Relaxed structures: amorphous Ti61Ge39 oxide

A learned potential made each cell by melting and quenching, and DFT then relaxed it at 0 K.

A cell of the glass, with its volume free (Ge13O66Ti20), relaxed in r2SCAN+rVV10:
99
Lattice="10.7171 0 0 0 10.7171 0 0 0 10.7171" pbc="T T T"
O 2.115 4.345 0.046
Ti 1.317 2.74 0.167
O 7.555 4.763 0.24
Ti 10.454 7.14 0.249
O 2.416 1.286 0.306
O 7.269 9.411 0.415
Ti 9.093 9.675 0.75
O 4.883 8.667 0.773
Ti 5.941 3.601 0.916
Ge 9.073 4.226 0.914
Ti 3.152 7.893 1.009
O 10.108 5.572 1.119
O 9.789 0.557 1.239
O 1.307 7.328 1.347
O 4.841 2.24 1.508
O 3.829 6.397 1.725
O 9.798 8.281 1.734
O 0.796 2.623 1.949
Ti 6.344 9.012 2.099
O 8.739 3.154 2.284
Ge 10 1.901 2.352
O 5.944 4.544 2.542
O 6.472 7.285 2.465
O 2.55 8.97 2.646
Ge 5.198 6.092 2.793
O 7.912 9.902 2.891
Ti 0.575 7.913 3.047
Ge 4.384 2.091 3.157
O 5.198 9.796 3.232
O 10.43 6.445 3.612
O 3.204 0.874 3.658
O 3.535 3.538 3.673
Ge 3.54 9.876 3.791
O 9.841 1.137 3.958
O 5.815 1.848 4.125
O 4.404 6.654 4.237
O 10.186 9.073 4.168
Ti 8.814 10.35 4.37
O 0.87 2.827 4.552
O 1.573 7.846 4.748
O 7.796 6.694 4.835
Ti 2.447 3.536 5.093
Ge 9.515 6.349 5.099
O 1.49 10.587 5.337
Ti 3.021 6.906 5.434
O 3.706 9.064 5.408
O 2.288 5.249 5.526
O 7.564 0.366 5.631
Ti 0.482 1.398 5.594
O 9.88 4.751 5.646
O 7.431 3.438 5.72
Ti 6.433 1.891 5.804
Ti 0.518 9.135 5.927
O 6.329 8.623 6.177
O 9.887 10.507 6.18
O 4.638 3.092 6.349
Ge 6.786 6.924 6.275
O 10.187 7.414 6.343
O 4.873 0.528 6.524
O 2.213 2.181 6.459
O 5.287 5.993 6.481
Ge 8.878 3.751 6.635
Ge 4.865 9.45 6.711
O 9.926 2.274 6.791
O 2.784 7.329 7.192
Ge 3.622 1.611 7.379
Ge 4.989 4.497 7.422
O 7.979 6.437 7.483
Ti 8.278 0.076 7.566
O 7.075 1.723 7.683
O 0.71 8.978 7.778
O 8.587 8.989 7.805
O 2.758 0.286 8.225
O 3.453 4.763 8.23
Ti 9.722 7.738 8.245
O 4.499 8.878 8.319
O 9 4.043 8.357
O 6.385 4.451 8.423
Ti 2.129 8.053 8.695
O 6.74 10.286 8.717
O 4.503 2.264 8.776
Ti 9.968 2.426 8.846
O 9.278 0.735 8.919
O 0.996 2.356 9.036
Ti 6.069 1.367 9.271
Ti 7.399 5.775 9.258
O 0.739 6.991 9.283
O 6.34 7.213 9.541
O 9.054 6.607 9.67
Ti 5.813 8.985 9.783
Ge 3.118 0.139 9.949
Ge 3.397 5.159 9.941
O 3.209 6.908 9.999
O 9.911 8.881 10.071
O 4.866 0.081 10.181
O 2.45 9.242 10.265
O 6.848 2.254 10.572
O 9.989 3.093 10.619
O 4.896 4.635 10.657

A cell of the glass, with its volume free (Ge13O66Ti20), relaxed in r2SCAN+rVV10:
99
Lattice="10.6283 0 0 0 10.6283 0 0 0 10.6283" pbc="T T T"
O 4.191 8.191 0.125
O 8.323 5.784 0.253
O 0.284 6.383 0.457
O 4.895 3.605 0.728
O 6.812 1.041 0.818
O 9.781 0.959 1.012
Ti 3.005 3.523 1.094
O 5.552 6.019 1.125
O 3.11 10.593 1.128
O 2.419 5.179 1.194
O 1.368 2.61 1.345
Ti 6.531 4.599 1.299
O 6.827 8.111 1.446
O 1.532 8.499 1.37
Ti 0.138 9.87 1.495
O 9.721 3.908 1.605
Ti 9.53 5.647 1.618
Ge 1.644 6.707 1.751
Ti 5.025 7.698 1.849
O 9.497 8.65 1.829
Ti 10.514 2.337 2.226
Ti 7.086 1.315 2.563
O 3.466 2.208 2.576
Ge 7.937 8.745 2.606
Ge 2.652 0.62 2.679
O 6.368 3.189 2.721
O 7.82 5.46 2.706
O 3.218 7.07 2.657
O 4.962 9.279 2.716
O 0.895 0.404 2.788
O 0.35 6.406 2.979
O 7.669 10.334 3.189
O 8.637 2.022 3.462
O 4.206 4.585 3.466
Ti 4.817 2.968 3.745
O 5.489 6.857 3.699
O 5.578 1.081 3.769
O 0.436 2.878 3.964
Ge 7.147 6.349 4.075
O 8.088 7.803 4.093
Ge 4.862 10.128 4.203
O 3.142 10.517 4.206
Ti 3.733 6.204 4.341
O 2.001 5.212 4.668
Ge 1.575 3.56 5.038
Ti 0.653 6.724 4.962
O 0.012 8.407 4.976
O 3.085 2.642 5.083
Ge 8.727 1.639 5.193
O 9.898 5.6 5.348
O 2.583 7.501 5.269
O 10.046 0.512 5.356
O 7.203 5.428 5.543
O 5.712 9.282 5.488
O 5.446 3.126 5.638
O 7.371 0.91 6.012
O 4.483 5.785 5.976
O 8.714 3.091 6.144
Ti 10.263 9.622 6.269
Ge 5.801 4.73 6.357
O 4.599 0.661 6.595
Ge 3.949 2.265 6.625
Ge 9.747 4.391 6.591
O 0.793 3.692 6.666
O 1.661 9.536 6.749
Ge 6.179 10.501 6.698
O 8.692 9.046 6.982
O 0.944 6.776 7.078
Ti 2.45 7.858 7.086
O 2.277 1.717 7.309
O 3.827 3.629 7.71
O 4.14 7.869 7.806
O 10.571 0.075 8.041
Ge 1.717 0.217 7.976
O 6.375 4.548 7.975
O 9.212 4.988 8.138
O 6.542 10.019 8.34
Ti 1.777 3.256 8.623
Ti 8.198 8.64 8.689
O 6.834 7.148 8.93
O 5.703 1.971 8.969
O 1.237 4.898 9.021
O 9.517 7.472 9.003
Ti 7.735 5.426 9.149
Ti 0.551 6.605 9.125
O 2.964 10.345 9.062
O 8.557 1.808 9.231
O 1.872 7.822 9.225
O 0.619 2.094 9.344
Ti 4.917 7.176 9.271
Ti 5.002 3.638 9.417
O 4.417 5.543 9.376
Ti 7.056 0.928 9.614
Ge 9.99 0.784 9.737
O 8.609 10.019 9.812
O 3.095 3.025 9.94
O 6.878 4.058 10.168
O 0.679 10.137 10.38
Ti 2.613 9.338 10.536

A cell of the glass, with its volume free (Ge13O68Ti21), relaxed in r2SCAN+rVV10:
102
Lattice="10.7639 0 0 0 10.7639 0 0 0 10.7639" pbc="T T T"
O 3.925 3.121 0.024
Ti 5.14 7.705 0.001
Ti 4.958 1.491 0.074
Ti 1.084 6.094 0.051
O 4.799 5.853 0.223
O 9.161 9.163 0.252
O 0.14 7.618 0.652
Ge 8.536 4.983 0.785
O 8.614 3.168 1.13
O 10.341 4.927 1.126
O 6.047 2.473 1.211
Ti 10.466 2.623 1.207
O 8.317 6.767 1.221
O 2.046 9.611 1.181
O 9.881 0.912 1.32
O 1.837 1.771 1.384
O 4.444 0.488 1.713
O 7.484 10.476 1.726
O 5.641 7.702 1.805
Ge 2.642 0.28 1.926
O 1.847 5.609 1.91
O 7.129 4.88 2.03
Ti 9.668 8.012 1.967
Ti 7.136 3.044 2.488
Ti 6.953 6.807 2.6
Ti 9.145 0.29 2.814
O 0.368 3.344 2.913
Ti 6.01 10.733 2.96
Ge 0.3 5.18 3.08
O 10.362 6.797 3.051
O 10.179 9.499 3.07
Ge 2.907 5.795 3.348
O 7.969 8.189 3.253
O 8.611 2.092 3.399
O 3.467 7.437 3.447
O 4.363 4.81 3.514
O 6.015 1.645 3.624
O 2.404 10.496 3.614
O 5.031 9.633 3.9
O 10.658 0.923 4.026
O 7.666 10.661 4.248
Ti 3.341 8.985 4.322
O 9.662 4.598 4.397
O 1.581 5.321 4.387
O 6.938 6.025 4.369
Ti 10.471 2.663 4.605
O 6.961 3.572 4.567
Ti 0.471 10 4.781
Ti 7.406 1.72 5.036
Ti 5.432 4.642 4.982
O 1.496 8.428 5.036
Ti 8.341 8.742 5.109
Ge 8.465 5.618 5.26
O 9.213 7.188 5.453
O 1.131 2.577 5.7
O 9.716 9.761 5.709
O 9.12 2.314 5.976
O 5.01 6.081 6.015
O 4.653 3.395 6.095
O 3.779 8.981 6.139
O 1.447 10.577 6.284
O 7.068 8.604 6.396
O 6.663 1.23 6.565
O 3.592 1.027 6.894
O 7.972 5.22 6.892
Ge 1.637 1.454 6.992
Ti 1.763 8.347 6.963
O 2.649 6.774 7.409
Ge 4.052 10.144 7.432
Ge 4.193 2.746 7.629
Ge 4.311 6.324 7.561
Ge 9.668 2.516 7.718
O 0.247 8.177 7.736
O 0.173 1.348 7.994
O 10.147 4.159 7.959
O 5.618 10.084 8.102
O 2.468 2.693 8.196
Ti 6.989 8.477 8.197
Ti 6.897 0.923 8.372
O 4.326 4.68 8.421
Ti 9.025 5.573 8.438
O 2.744 9.421 8.392
O 8.272 2.058 8.645
O 5.363 7.315 8.58
O 8.525 7.515 8.555
O 5.346 2.105 8.805
O 7.989 10.106 8.807
O 10.572 6.3 9.424
Ti 10.243 8.269 9.578
O 8.081 4.984 9.848
O 0.691 9.551 9.784
O 3.196 0.876 10.127
O 2.084 4.568 10.164
Ge 3.832 4.756 10.153
O 6.473 0.542 10.313
Ti 2.16 2.381 10.294
O 0.335 2.683 10.322
O 2.377 7.28 10.27
O 6.713 8.509 10.283
Ge 2.379 9.123 10.25
O 4.163 9.145 10.561
Ge 7.64 9.972 10.706

A cell of the glass, with its volume free (Ge13O66Ti20), relaxed in r2SCAN+rVV10:
99
Lattice="10.5913 0 0 0 10.5913 0 0 0 10.5913" pbc="T T T"
O 6.104 4.681 0.079
O 5.905 7.585 0.432
O 2.308 1.368 0.687
O 2.053 8.965 0.743
O 10.031 10.581 0.657
Ti 3.872 8.518 0.815
O 1.491 4.109 1.037
O 4.086 4.141 1.029
O 8.512 5.497 1.11
O 3.537 6.554 1.094
Ge 5.586 3.12 1.156
Ti 7.64 7.366 1.339
O 7.334 2.851 1.446
Ti 10.431 5.161 1.504
O 9.405 8.032 1.614
Ti 1.151 2.259 1.726
O 7.221 9.324 1.981
Ti 9.011 9.894 1.988
Ti 2.861 5.1 2.088
O 10.03 3.351 2.182
O 1.22 6.198 2.279
O 4.523 8.785 2.509
O 5.22 2.382 2.784
Ti 8.404 2.735 2.839
O 0.717 0.856 2.881
O 6.773 7.006 2.922
O 2.419 2.973 2.97
O 8.542 0.856 3.153
O 9.702 5.92 3.221
Ti 0.178 7.633 3.329
O 1.731 8.627 3.293
Ge 6.078 8.62 3.25
O 9.849 9.333 3.537
O 3.388 0.359 3.653
Ge 3.776 2.082 3.708
O 3.787 5.115 3.662
Ge 1.786 10.307 3.73
O 7.788 4.034 3.937
Ge 8.704 5.378 4.596
Ti 9.624 0.322 4.698
O 6.105 9.409 4.788
O 9.898 2.085 5.049
Ge 3.854 5.79 5.243
O 8.201 6.908 5.242
O 0.2 7.402 5.168
O 2.714 7.043 5.305
O 0.857 10.426 5.261
O 4.034 2.223 5.452
O 5.462 6.482 5.585
O 1.91 3.821 5.68
O 9.874 4.669 5.694
O 8.61 9.842 5.772
Ti 0.194 3.262 6.232
Ge 1.551 7.743 6.424
Ge 6.773 9.537 6.43
O 7.311 4.628 6.524
Ti 9.151 7.861 6.507
O 4.159 4.651 6.667
Ti 2.988 2.892 6.766
O 1.494 1.671 6.892
O 2.618 9.205 6.899
Ge 5.798 5.427 6.955
O 6.832 0.543 7.139
O 0.177 8.813 7.107
Ti 1.146 10.494 7.307
O 5.3 8.833 7.405
O 9.275 2.461 7.525
O 7.607 8.309 7.483
Ge 7.801 3.444 7.743
O 9.514 6.545 7.687
O 1.65 6.714 7.86
O 0.768 4.032 7.977
O 6.247 2.838 8.169
O 4.471 0.608 8.295
Ti 3.856 9.395 8.399
O 10.368 0.209 8.589
O 5.851 6.036 8.58
Ti 6.397 1.012 8.842
O 2.896 2.658 8.831
Ge 0.198 6.713 8.869
O 2.142 10.374 8.997
O 8.553 4.284 9.095
Ti 6.345 8.093 9.142
Ge 9.644 1.687 9.183
O 3.071 5.12 9.418
O 4.148 7.803 9.442
Ti 1.542 3.892 9.509
O 6.607 9.776 9.521
O 8.017 1.459 9.691
O 0.043 8.238 9.703
Ti 3.574 1.216 9.924
O 7.909 7.056 9.878
Ge 7.671 5.307 10.131
O 0.207 2.548 10.183
O 0.254 5.527 10.163
Ti 4.447 5.776 10.204
Ti 0.8 9.71 10.285
O 4.16 10.054 10.441
O 5.225 1.892 10.496

A cell of the glass, with its volume free (Ge13O66Ti20), relaxed in r2SCAN+rVV10:
99
Lattice="11.0005 0 0 0 11.0005 0 0 0 11.0005" pbc="T T T"
Ti 9.523 0.37 0.109
O 10.478 9.848 0.264
O 7.709 10.76 0.396
O 8.394 2.297 0.543
O 4.691 9.214 0.565
Ti 6.783 1.26 0.75
O 3.592 6.318 0.655
O 4.742 0.893 0.82
O 10.835 1.438 0.885
O 4.942 3.707 0.87
Ti 5.336 5.526 0.946
Ti 1.59 1.496 0.98
Ge 0.133 8.414 1.036
O 1.834 7.909 1.145
Ge 8.621 3.919 1.161
Ti 6.712 8.61 1.211
O 9.779 7.313 1.432
O 1.269 5.406 1.538
O 2.23 10.87 1.665
O 6.047 7.083 1.806
Ti 4.164 10.583 1.905
O 7.218 4.64 1.982
O 2.045 2.668 2.246
Ge 2.631 6.402 2.204
O 8.087 8.944 2.345
O 9.809 3.912 2.47
O 6.825 1.461 2.561
O 5.807 9.892 2.63
Ge 0.164 4.928 2.822
O 3.899 5.23 2.82
O 0.07 9.125 2.816
Ti 9.297 7.936 3.236
O 4.235 1.32 3.276
Ti 1.528 10.165 3.507
O 10.695 6.447 3.593
O 3.321 9.766 3.575
Ge 2.707 2.055 3.751
O 8.095 6.734 3.763
O 2.293 7.143 3.763
Ti 7.239 5.181 3.869
Ge 5.997 1.73 4.073
O 5.728 3.542 4.06
O 1.171 4.303 4.069
O 1.492 0.843 4.196
Ge 6.245 9.827 4.342
Ge 4.352 4.614 4.399
O 5.743 5.976 4.603
Ti 0.765 7.396 4.855
O 7.856 9.536 4.938
O 3.177 3.243 4.956
O 5.213 8.573 5.003
O 5.596 0.257 5.056
O 7.46 1.915 5.158
O 9.951 8.087 5.189
O 1.476 9.184 5.167
O 8.038 4.579 5.36
Ti 3.391 9.209 5.517
Ti 1.479 4.487 5.884
O 3.855 5.417 5.907
O 1.04 6.253 6.159
Ti 5.207 6.997 6.178
Ge 7.446 3.201 6.305
O 10.97 3.678 6.331
Ti 8.497 8.487 6.27
O 3.624 7.825 6.633
O 3.345 10.587 6.621
O 10.412 1.05 6.834
O 6.981 7.584 6.81
O 5.784 3.448 6.892
O 2.491 4.104 7.424
Ge 10.208 2.664 7.538
Ti 4.444 4.419 7.59
O 9.24 9.455 7.586
O 8.501 3.027 7.688
O 5.362 6.017 7.874
O 2.207 1.681 8.018
Ge 10.362 10.732 7.979
Ge 2.469 10.999 8.087
O 0.961 10.075 8.256
O 8.487 6.645 8.798
O 0.094 3.07 8.99
Ti 1.917 3.268 9.031
Ti 6.69 7.013 9.037
O 5.674 8.559 9.074
O 4.103 3.637 9.189
O 9.67 0.583 9.353
O 3.526 10.57 9.432
O 2.956 7.801 9.474
O 1.835 5.051 9.778
Ge 4.178 8.996 9.864
O 6.143 1.977 10.133
O 0.098 7.346 10.342
O 6.045 5.838 10.351
Ti 1.942 6.655 10.447
Ti 9.258 6.764 10.463
O 2.497 2.2 10.57
Ti 4.53 2.531 10.625
O 7.683 7.832 10.778
O 9.148 5.027 10.927

A cell of the glass, with its volume free (Ge13O68Ti21), relaxed in r2SCAN+rVV10:
102
Lattice="10.9017 0 0 0 10.9017 0 0 0 10.9017" pbc="T T T"
O 5.172 5.025 0.197
O 5.144 10.155 0.253
O 8.283 9.799 0.411
Ti 6.672 8.989 0.474
O 6.105 2.497 0.55
O 2.791 10.755 0.593
Ge 1.514 3.342 0.717
O 3.298 3.479 0.723
O 0.403 4.674 0.796
O 3.502 8.192 1.226
Ge 7.951 5.954 1.255
Ti 1.002 0.279 1.5
O 9.509 6.652 1.519
Ge 4.107 4.878 1.632
O 6.92 7.349 1.719
O 1.14 2.045 1.824
Ge 0.169 5.987 1.947
O 1.206 7.391 1.956
Ti 4.082 10.087 1.996
Ge 6.58 3.088 2.111
O 7.601 4.523 2.236
O 2.589 5.335 2.386
O 6.261 9.585 2.412
O 4.815 0.641 2.748
O 10.624 10.674 2.699
O 5.028 3.743 2.806
O 4.776 6.215 2.793
Ti 2.85 7.189 2.89
O 2.356 10.457 2.98
O 7.193 1.843 3.12
Ti 5.876 7.81 3.367
O 4.246 8.646 3.434
Ge 6.43 0.258 3.47
O 10.795 5.35 3.558
O 8.106 10.645 4.035
Ti 9.947 0.174 4.313
Ti 5.135 4.869 4.447
O 2.274 7.175 4.556
O 7.135 8.309 4.629
O 1.266 3.215 4.69
Ge 2.396 10.897 4.701
O 9.63 1.928 4.829
O 3.503 1.362 4.954
O 5.586 6.555 4.993
O 0.797 0.594 5.181
Ti 10.206 5.72 5.181
O 8.481 6.058 5.185
O 5.892 10.7 5.187
O 6.462 4.062 5.281
Ge 2.795 2.888 5.442
O 3.77 4.317 5.496
O 2.803 9.569 5.734
Ti 7.834 9.704 5.729
O 9.698 9.812 5.705
Ti 0.073 2.391 5.88
O 0.056 7.267 5.925
Ti 7.083 6.87 6.149
Ti 1.927 7.998 6.199
O 10.383 4.34 6.467
Ge 5.757 0.432 6.881
O 8.266 8.179 6.882
O 5.386 2.133 6.991
O 2.036 2.497 7.001
O 5.827 8.148 7.01
Ti 6.562 3.59 7.099
O 7.459 10.891 7.139
O 8.075 2.762 7.231
O 2.692 6.877 7.312
Ti 10.08 8.286 7.356
O 10.562 1.62 7.616
O 7.008 5.6 7.559
O 0.876 9.037 7.575
O 4.774 10.441 8.055
Ti 10.51 5.055 8.246
O 1.332 4.972 8.387
O 9.989 6.795 8.391
Ge 9.222 2.271 8.504
Ge 3.003 5.684 8.647
Ti 5.336 8.511 8.616
O 4.699 6.376 8.675
Ti 2.46 2.308 8.765
O 9.723 9.731 8.758
O 2.16 0.321 8.915
O 3.545 3.947 8.883
O 6.149 3.821 9.01
O 9.633 3.801 9.232
Ti 0.681 10.093 9.299
Ti 6.336 5.755 9.407
O 3.561 8.83 9.434
O 6.82 9.621 9.353
O 4.115 1.679 9.638
Ge 8.353 10.404 9.628
O 8.405 1.246 9.656
Ti 3.797 10.749 9.892
O 1.258 2.686 10.003
O 6.176 7.563 10.133
Ti 4.942 3.257 10.256
O 2.575 6.225 10.311
O 1.064 8.666 10.325
O 7.806 5.573 10.476
Ge 2.6 7.918 10.66
O 0.162 0.172 10.782
